Relaxed surfaces of Hg2SnSiAs4 (I-4)

Miller indices refer to the conventional cell with roughly a = 6.1 Å, c = 11.7 Å. A slab's termination, or an adsorbate's site, needn't be the most stable one. Unless it was free, the lattice is the bulk crystal's, which may come from another functional.

A (001) slab (24 As, 12 Hg, 6 Si and 6 Sn atoms), relaxed in r2SCAN+rVV10 with the first 28 atoms held:
48
Lattice="5.9951 0 0 0 11.9903 0 0 0 31.5597" pbc="T T F"
Hg 0 0 11.365
Sn 2.998 2.998 11.365
Hg 0 5.995 11.365
Sn 2.998 8.993 11.365
As 4.614 1.625 12.9
As 1.381 4.37 12.9
As 4.614 7.62 12.9
As 1.381 10.365 12.9
Hg 2.998 0 14.245
Si 0 2.998 14.245
Hg 2.998 5.995 14.245
Si 0 8.993 14.245
As 1.373 1.617 15.59
As 4.623 4.378 15.59
As 1.373 7.612 15.59
As 4.623 10.373 15.59
Sn 0 0 17.125
Hg 2.998 2.998 17.125
Sn 0 5.995 17.125
Hg 2.998 8.993 17.125
As 4.378 1.373 18.66
As 1.617 4.623 18.66
As 4.378 7.368 18.66
As 1.617 10.618 18.66
Si 2.998 0 20.005
Hg 0 2.998 20.005
Si 2.998 5.995 20.005
Hg 0 8.993 20.005
As 1.014 5.348 6.981
As 4.813 6.739 6.983
Si 2.89 6.057 8.466
Hg 5.192 8.714 8.537
Hg 0.363 3.464 8.589
Si 2.103 11.359 8.802
As 1.598 1.453 9.731
As 4.238 4.623 9.821
As 1.563 7.539 9.78
As 4.205 10.761 9.818
As 1.585 1.263 21.386
As 4.267 4.593 21.365
As 1.67 7.361 21.447
As 4.233 10.499 21.359
Sn 2.001 9.698 22.63
Hg 0.4 5.498 22.707
Hg 5.319 0.393 22.762
Sn 2.912 2.951 22.938
As 4.979 2.181 24.534
As 0.882 3.773 24.524

A (101) slab (12 As, 6 Hg, 3 Si and 3 Sn atoms), relaxed in r2SCAN+rVV10 with the first 10 atoms held:
24
Lattice="5.9951 0 0 -2.9976 6.4932 0 0 0 29.4209" pbc="T T F"
As 1.373 1.727 11.645
Hg 0 6.28 12.458
As -1.617 4.337 13.279
Sn 0 2.342 13.788
As 4.623 0.234 14.513
Si 2.998 4.896 15.117
As 1.617 3.07 15.714
Hg 2.998 0.958 16.447
As -1.625 5.452 16.963
Hg 0 3.513 17.776
As 1.028 0.475 7.804
Sn 0.128 5.148 8.024
Hg 2.893 2.12 8.176
As -1.18 3.201 9.387
Si -0.034 1.14 9.826
As 1.443 5.89 10.296
Hg 2.868 3.886 11.145
As 4.348 1.571 18.54
Sn 2.982 6.102 19.109
As 1.633 3.999 19.896
Si 3.048 2.111 20.452
As 1.384 0.511 21.169
Hg -0.595 4.575 21.421
As 4.707 2.208 22.129

A (103) slab (16 As, 8 Hg, 4 Si and 4 Sn atoms), relaxed in r2SCAN+rVV10 with the first 12 atoms held:
32
Lattice="5.9951 0 0 -2.9976 10.6792 0 0 0 26.7936" pbc="T T F"
Hg 0 2.136 11.182
As 4.37 4.223 11.442
Hg 0 6.213 11.99
As -1.381 8.41 12.406
Si 0 10.291 12.799
As 1.625 1.5 13.187
Sn 2.998 3.689 13.607
As 1.381 5.673 14.159
Hg 2.998 7.767 14.415
As 1.373 9.854 14.676
Hg 0 1.165 15.224
As 4.614 3.361 15.64
As 4.208 4.858 7.598
Sn 5.236 2.451 8.03
As -1.85 9.186 7.982
Hg -0.49 7.003 8.399
Hg 2.623 0.264 9.084
As 1.636 2.735 9.105
Si 2.97 4.644 9.542
As 1.611 6.532 9.962
Sn 3.044 8.703 10.292
As 4.425 0.012 10.969
Si 0.108 5.09 16.12
As -1.247 7.099 16.376
Sn 0.071 9.355 16.857
As 1.774 0.901 17.227
Hg 3.06 3.379 17.79
Hg 3.155 7.881 18.169
Si -0.137 0.853 18.442
As 0.874 4.619 18.356
As 1.579 9.637 19.094
As -0.705 2.916 19.305

A (211) slab (16 As, 8 Hg, 4 Si and 4 Sn atoms), relaxed in r2SCAN+rVV10 with the first 13 atoms held:
32
Lattice="7.1517 0 0 -0.3866 11.0852 0 0 0 24.3618" pbc="T T F"
As 4.276 10.13 10.214
Hg 5.702 5.499 10.404
As 3.26 6.466 10.811
Hg 4.639 1.534 11.057
As 2.143 2.341 11.204
Si 3.189 8.653 11.71
As 0.952 9.368 11.999
Sn 2.126 4.688 12.363
As 6.789 5.354 12.825
Hg 1.063 0.723 13.015
As 5.773 1.69 13.422
Hg 6.765 7.843 13.668
As 4.269 8.65 13.815
Sn 4.731 4.235 7.314
As 2.105 3.784 7.48
As 0.631 0.359 7.975
As 6.46 7.15 8.393
Hg 2.521 10.593 8.504
Hg 1.573 6.04 8.729
Si 1.024 2.469 9.103
As 5.893 3.037 9.358
Sn 6.767 9.381 9.653
Si 5.658 3.792 14.407
As 3.506 4.913 14.647
Sn 4.288 11.061 14.959
Hg 2.366 7.822 15.302
As 2.316 0.893 15.445
Hg 1.668 3.555 15.795
Si 0.38 10.537 16.239
As 0.151 8.261 16.432
As 6.431 3.234 16.667
As 6.135 0.737 17.086

A (101) slab (24 As, 12 Hg, 6 Si and 6 Sn atoms), relaxed in r2SCAN+rVV10 with the first 22 atoms held:
48
Lattice="7.1517 0 0 -2.1261 10.8862 0 0 0 30.2342" pbc="T T F"
As 3.505 3.473 11.645
As -1.134 8.916 11.645
Hg 1.063 2.811 12.458
Hg 3.576 8.254 12.458
As -0.024 5.093 13.279
As 2.489 10.536 13.279
Sn 4.639 4.462 13.788
Sn 0 9.905 13.788
As 0.788 1.148 14.513
As 3.3 6.591 14.513
Si 5.702 0.669 15.117
Si 1.063 6.112 15.117
As 4.622 2.689 15.714
As -0.017 8.132 15.714
Hg 2.126 2.32 16.447
Hg 4.639 7.763 16.447
As 0.992 4.633 16.963
As 3.505 10.076 16.963
Hg 5.702 3.971 17.776
Hg 1.063 9.414 17.776
As 2.102 0.81 18.597
As 4.615 6.253 18.597
As 2.412 4.423 7.956
Sn 2.421 8.366 8.036
As 5.187 8.609 8.109
Hg 2.998 1.988 8.276
As 5.531 6.161 8.966
Sn 0.076 3.945 9.188
As 1.257 10.581 9.243
Si -1.046 10.175 9.698
Si 3.495 5.212 9.926
As 0.047 1.435 10.229
As 2.329 7.161 10.457
Hg 4.743 1.144 11.095
Hg -0.111 6.529 11.089
Sn 6.756 0.174 19.097
Sn 2.165 5.567 19.144
As 0.699 7.658 19.844
As 5.497 2.317 19.882
Si 3.22 1.858 20.465
Si 5.608 7.11 20.534
As 4.451 9.171 20.998
As 2.384 3.974 21.232
Hg 1.788 9.358 21.44
Hg -0.236 4.033 21.464
Hg -0.989 10.585 22.205
As 5.117 5.659 22.28
As 3.384 0.751 22.577

A (114) slab (20 As, 10 Hg, 5 Si and 5 Sn atoms), relaxed in r2SCAN+rVV10 with the first 12 atoms held:
40
Lattice="8.4784 0 0 4.2392 10.2499 0 0 0 26.1911" pbc="T T F"
Hg 4.239 3.237 11.904
Sn 8.478 3.237 11.904
As 8.306 5.848 11.986
As 4.412 5.857 11.98
As 10.592 9.26 12.92
Si 6.359 6.608 13.096
Hg 10.598 6.608 13.096
As 6.365 8.975 13.114
Hg 4.239 9.98 14.287
Sn 8.478 9.98 14.287
As 4.066 2.341 14.368
As 8.651 2.351 14.362
As 1.214 2.471 6.779
Hg 7.701 3.982 7.54
As 6.628 6.343 7.82
Hg 0.337 0.507 8.042
As 2.527 5.478 8.153
As 4.938 2.006 8.388
Si 2.628 3.153 8.615
As 8.758 9.862 9.042
Hg 8.744 6.222 9.366
Sn 4.551 6.468 9.432
As 4.137 9.103 9.868
As 6.258 2.132 10.625
As 2.1 2.328 10.732
Hg 6.74 9.886 10.692
Si 10.541 10.015 10.664
As 6.353 5.839 15.349
Si 2.15 3.159 15.457
Hg 6.287 3.175 15.527
As 2.409 5.496 15.457
Hg 8.705 6.605 16.247
As 3.997 8.795 16.723
As 8.528 9.17 16.834
Sn 4.389 6.078 17.194
Si 10.63 10.085 17.23
Hg 1.503 0.261 17.371
As 2.185 2.64 17.74
As 6.179 1.97 18.016
Sn 8.191 3.731 17.972

A (121) slab (16 As, 8 Hg, 4 Si and 4 Sn atoms), relaxed in r2SCAN+rVV10 with the first 13 atoms held:
32
Lattice="7.1517 0 0 0.3866 11.0852 0 0 0 24.3725" pbc="T T F"
As 0.363 8.729 10.561
Sn 5.026 7.93 10.704
As 6.018 1.782 10.961
Hg 3.576 0.811 11.357
As 5.009 5.451 11.544
Hg 2.513 4.776 12.01
As 3.687 9.451 12.363
Si 1.45 8.741 12.663
As 2.489 2.42 13.172
Sn 7.152 1.621 13.316
As 1.379 6.558 13.573
Hg 6.089 5.586 13.968
As 0.37 10.227 14.155
As 5.49 0.871 7.309
Sn 2.349 3.145 7.664
As 5.105 3.315 7.862
As 4.202 8.314 8.208
Si 4.175 10.701 8.317
As 2.123 0.913 9.127
Hg 1.989 7.1 9.078
Hg 7.266 10.936 9.273
As 1.241 4.64 9.678
Si 6.089 3.929 10.002
Hg 4.908 9.495 14.778
As 5.754 3.137 14.894
Si 3.573 2.317 15.331
Sn 3.103 6.21 15.507
Hg 2.17 10.696 15.819
As 5.333 7.214 16.015
Hg 0.515 3.47 16.463
As 3.987 0.395 16.621
As 2.913 3.987 16.947

A (134) slab (28 As, 14 Hg, 7 Si and 7 Sn atoms), relaxed in r2SCAN+rVV10 with the first 21 atoms held:
56
Lattice="7.1517 0 0 2.1261 18.28 0 0 0 26.8358" pbc="T T F"
As 7.899 14.043 11.282
As 6.782 3.01 11.778
Hg 5.702 0.585 11.891
Si 3.189 9.725 11.891
As 4.276 11.827 11.899
As 8.104 10.018 12.603
Hg 6.765 7.758 12.682
Sn 4.252 16.898 12.682
As 3.26 0.971 12.866
As 4.269 8.218 13.362
Hg 3.189 5.792 13.474
Si 7.828 14.932 13.474
As 8.915 17.034 13.482
As 5.591 15.226 14.187
Sn 6.765 3.826 14.266
Hg 4.252 12.966 14.266
As 0.747 6.179 14.449
As 1.756 13.426 14.945
Si 3.189 1.86 15.058
As 4.276 3.962 15.066
Hg 7.828 11 15.058
Sn 4.904 1.501 7.274
As 5.671 4.042 7.996
Hg 0.812 3.027 8.171
As 2.677 1.458 8.868
Sn 2.281 6.505 8.963
Si 3.421 17.917 9.073
As 6.191 0.009 9.21
Hg 5.325 8.06 9.649
As 3.05 9.118 9.589
Hg 7.235 16.123 9.98
As 4.508 16.139 10.093
Si 5.713 4.554 10.313
As 7.126 6.468 10.401
Sn 6.79 11.508 10.748
Hg 3.279 13.922 10.769
As 3.495 5.069 10.942
Hg 2.232 2.838 11.332
Sn 4.152 8.76 15.939
As 1.044 2.526 16.099
Hg 8.538 18 16.07
As 5.386 11.124 16.17
Hg 5.148 16.61 16.555
Si 7.676 6.636 16.691
As 4.121 0.689 16.824
As 1.657 8.814 16.751
Hg 3.757 5.42 17.296
Sn 8.706 14.531 17.365
As 5.55 7.24 17.634
As 1.357 4.533 17.697
As 2.809 16.767 17.804
Si 5.01 12.783 18.056
As 6.188 14.76 18.252
Hg 1.354 10.989 18.37
As 5.891 10.7 18.588
As 2.872 12.944 19.017

A (134) slab (44 As, 22 Hg, 11 Si and 11 Sn atoms), relaxed in r2SCAN+rVV10 with the first 21 atoms held:
88
Lattice="7.1517 0 0 2.1261 18.28 0 0 0 33.1699" pbc="T T F"
As 0.747 6.179 14.449
As 1.756 13.426 14.945
Si 3.189 1.86 15.058
As 4.276 3.962 15.066
Hg 7.828 11 15.058
As 0.952 2.153 15.77
Sn 4.252 9.034 15.849
Hg 8.891 18.174 15.849
As 5.386 11.386 16.033
As 4.269 0.354 16.529
Si 7.828 7.068 16.641
As 1.763 9.17 16.649
Hg 5.315 16.208 16.641
Hg 4.252 5.101 17.433
As 5.591 7.361 17.354
Sn 1.74 14.241 17.433
As 2.873 16.594 17.616
As 1.756 5.561 18.112
Hg 0.676 3.135 18.225
Si 5.315 12.275 18.225
As 6.402 14.377 18.233
Sn 4.928 1.444 7.379
As 5.663 4.022 8.026
Hg 0.792 2.971 8.198
As 2.645 1.391 8.912
Sn 2.211 6.455 8.947
Si 3.403 17.858 9.227
As 8.304 18.248 9.345
As 3.012 9.066 9.557
Hg 5.293 8.014 9.687
Hg 6.961 16.182 10.011
As 4.318 15.947 10.176
Si 5.717 4.562 10.336
As 7.123 6.481 10.497
Sn 6.861 11.457 10.493
As 3.505 5.108 10.96
Hg 3 13.414 11.004
Hg 2.241 2.902 11.3
As 7.683 14.004 11.274
As 6.798 2.996 11.772
Si 3.125 9.681 11.851
As 4.536 11.615 11.903
Hg 5.686 0.636 12.035
As 8.096 10.224 12.548
Sn 4.24 16.862 12.69
As 3.193 0.984 12.847
Hg 6.873 7.94 12.768
As 4.292 8.227 13.349
Hg 3.2 5.827 13.502
Si 7.784 14.902 13.474
As 8.896 16.997 13.475
Hg 4.248 12.889 14.209
As 5.56 15.199 14.218
Sn 6.764 3.825 14.266
Hg 1.617 10.483 18.925
As 3.104 12.623 18.96
Sn 4.287 1.191 19.058
As 5.37 3.583 19.248
As 6.32 10.72 19.677
As 1.747 1.292 19.808
Hg 5.399 8.189 19.848
Si 2.751 17.449 19.821
Hg 6.197 15.888 20.432
As 2.91 8.81 20.465
Sn 1.941 6.418 20.563
As 7.758 17.933 20.731
As 3.742 15.894 21.337
As 6.648 6.54 21.414
Si 5.496 4.498 21.458
Hg 3.042 13.169 21.577
Sn 6.346 11.407 22.215
Hg 1.448 2.149 22.263
As 7.583 13.764 22.449
As 3.345 5.196 22.459
Si 2.794 9.257 22.743
Hg 5.056 1.133 23.289
As 6.444 3.317 23.251
As 3.946 11.346 23.301
Hg 6.014 8.085 23.547
Sn 3.615 17.13 23.686
As 7.856 9.865 23.78
As 3.601 7.259 23.928
As 2.639 1.107 24.3
Si 7.062 15.335 24.268
As 8.275 17.279 24.649
As 7.942 13.232 24.873
Hg 3.285 13.825 24.861
As 5.013 15.62 25.37

A (305) slab (28 As, 14 Hg, 7 Si and 7 Sn atoms), relaxed in r2SCAN+rVV10 with the first 21 atoms held:
56
Lattice="5.9951 0 0 -2.9976 22.8741 0 0 0 24.5011" pbc="T T F"
As -1.373 14.763 10.406
Si 0 12.842 10.568
As -1.381 10.927 10.723
Hg 0 8.702 10.945
As 4.37 6.638 10.983
Hg 0 4.563 11.323
Sn 0 0.423 11.7
As 4.378 2.482 11.669
As 1.625 21.078 11.916
Si 2.998 19.157 12.077
As 1.617 17.242 12.233
As 1.373 12.953 12.492
Hg 2.998 15.018 12.455
Hg 2.998 10.878 12.832
Sn 2.998 6.738 13.21
As 1.381 8.797 13.179
As 1.625 4.519 13.425
Si 2.998 2.599 13.587
As 1.617 0.683 13.743
As -1.625 19.269 14.002
Hg 0 21.333 13.964
As 4.581 2.153 7.138
As 4.463 6.623 7.277
As 1.295 21.391 7.389
As 1.135 16.816 7.792
Sn -0.396 4.432 7.898
Si 5.52 0.279 8.117
Hg 2.269 19.111 8.194
As 1.129 12.628 8.53
As 1.391 8.342 8.635
Hg 2.553 14.905 8.787
Si 2.986 6.618 9.047
Sn 2.569 10.57 9.191
As 1.746 4.577 9.289
Hg 3.043 2.298 9.361
As 1.386 0.254 9.496
Hg 0.043 20.934 9.747
Sn -0.003 16.998 10.118
As -1.726 18.996 10.073
Hg 0.108 17.299 14.386
As -1.514 15.18 14.64
Sn -0.036 13.001 14.714
As 4.563 10.814 14.96
Hg -0.251 4.068 15.063
Si -0.005 8.911 15.112
As 4.777 6.853 15.222
Hg 5.459 0.49 15.354
As 3.852 2.604 15.779
Sn 2.482 19.342 15.776
Si 2.638 15.237 15.976
Hg 2.464 11.101 16.536
As 1.185 21.376 16.459
Hg 2.863 7.758 16.583
As 1.517 17.106 16.723
As 1.425 13.486 16.869
As 0.895 9.121 17.293

A (103) slab (32 As, 16 Hg, 8 Si and 8 Sn atoms), relaxed in r2SCAN+rVV10 with the first 22 atoms held:
64
Lattice="11.0919 0 0 3.2403 11.5441 0 0 0 27.2141" pbc="T T F"
As 4.505 0.423 11.442
As 6.125 6.195 11.442
Hg 7.602 4.093 11.99
Hg 9.222 9.865 11.99
As 10.09 4.829 12.406
As 11.71 10.601 12.406
Si 11.528 2.991 12.799
Si 13.148 8.763 12.799
As 2.625 3.802 13.187
As 4.245 9.574 13.187
Sn 4.362 1.889 13.607
Sn 5.982 7.661 13.607
As 6.709 2.91 14.159
As 8.329 8.682 14.159
Hg 8.288 0.787 14.415
Hg 9.908 6.559 14.415
As 10.736 1.788 14.676
As 12.356 7.56 14.676
Hg 2.742 5.457 15.224
Hg 4.362 11.229 15.224
As 3.609 0.421 15.64
As 5.229 6.193 15.64
As 5.252 0.404 7.695
As 6.172 5.491 7.892
As 11.062 5.151 7.977
As 12.653 10.811 8.022
Sn 2.686 0.029 8.132
Hg 8.55 4.569 8.24
Hg 10.181 10.085 8.441
As 4.424 3.845 8.774
As 5.403 9.044 8.875
Hg 11.759 3.117 9.236
Hg 2.709 8.891 9.213
Si 6.816 7.228 9.487
Si 5.442 1.782 9.573
As 7.662 2.47 9.946
As 9.004 8.177 9.892
Sn 9.258 0.467 10.328
Sn 10.816 6.334 10.334
Hg 3.729 4.913 11.006
As 2.136 7.17 11.044
Hg 5.435 10.626 11.033
As 0.57 1.37 11.065
Si 8.223 10.059 16.041
Si 6.554 4.34 16.1
As 10.474 10.821 16.35
As 8.774 5.2 16.459
Sn 10.455 3.238 16.831
Sn 12.346 8.983 16.864
As 1.882 3.843 17.183
As 3.68 9.876 17.435
Hg 3.914 2.088 17.624
Hg 5.406 7.7 17.857
Hg 9.559 7.105 18.11
As 7.665 9.013 18.077
Hg 7.965 0.766 18.258
As 5.788 3.733 18.331
Si 2.361 5.703 18.372
Si 0.577 0.221 18.73
As 11.992 7.438 19.007
As 10.059 1.898 19.141
As 4.491 5.667 19.308
Sn 8.001 11.318 19.501
As 2.416 0.966 19.833

A (100) slab (16 As, 8 Hg, 4 Si and 4 Sn atoms), relaxed in r2SCAN+rVV10 with the first 16 atoms held:
32
Lattice="5.9951 0 0 0 11.5198 0 0 0 27.651" pbc="T T F"
Hg 0 0 11.518
Hg 2.998 2.88 11.518
Sn 0 5.76 11.518
Si 2.998 8.64 11.518
As 1.617 7.295 12.891
As 4.37 9.985 12.899
As 1.381 1.535 13.143
As 4.623 4.225 13.135
Sn 2.998 0 14.516
Si 0 2.88 14.516
Hg 2.998 5.76 14.516
Hg 0 8.64 14.516
As 4.614 1.535 15.888
As 1.373 4.225 15.897
As 4.378 7.295 16.141
As 1.625 9.985 16.133
As 3.956 3.687 7.085
As 1.916 2.074 7.201
Si 5.894 2.987 8.467
Hg 3.506 5.557 8.842
Sn 2.721 0.358 9.03
As 1.295 4.325 9.848
As 4.778 1.553 9.954
As 1.511 9.808 10.003
As 4.575 7.515 10.109
Hg 3.697 3.726 17.26
Hg 5.534 11.001 17.336
Sn 5.809 5.573 17.517
Si 2.901 8.515 17.522
As 1.728 6.91 18.942
As 3.847 10.036 19.103
Hg 5.819 8.506 19.395

A (102) slab (20 As, 10 Hg, 5 Si and 5 Sn atoms), relaxed in r2SCAN+rVV10 with the first 8 atoms held:
40
Lattice="5.9951 0 0 0 16.6274 0 0 0 22.8932" pbc="T T F"
As 1.373 16.397 11.294
Hg 2.998 1.829 11.444
As 1.617 4.064 11.425
Si 2.998 5.986 11.444
Sn 2.998 10.143 11.444
Hg 2.998 14.3 11.444
As 1.625 7.913 11.457
As 1.381 12.196 11.6
As 1.123 4.028 6.938
As 1.289 8.584 6.981
As 1.577 12.206 7.026
As 1.169 16.405 7.326
Hg 2.287 6.251 7.587
Hg 2.565 2.059 7.768
Si 2.531 10.256 7.846
Sn 2.661 14.379 7.931
As 4.387 10.174 9.227
Sn 0.017 4.013 9.288
Hg 0.028 7.97 9.317
Hg 0.088 12.196 9.293
As 4.622 1.768 9.377
As 4.274 5.998 9.429
As 4.725 14.476 9.431
Si 0.004 16.487 9.359
As 4.375 6.121 13.363
Hg 0.011 4.078 13.53
Sn 5.968 16.259 13.523
As 4.516 1.836 13.613
As 4.599 10.213 13.562
Si 0.006 12.135 13.581
As 4.577 14.054 13.554
Hg 0.267 8.134 13.733
Si 2.635 1.75 14.892
Hg 2.479 14.112 15.138
Sn 2.52 5.868 15.154
Hg 2.49 10.024 15.216
As 0.972 12.112 15.697
As 1.49 16.529 15.662
As 1.503 3.552 15.792
As 1.317 7.85 16.164
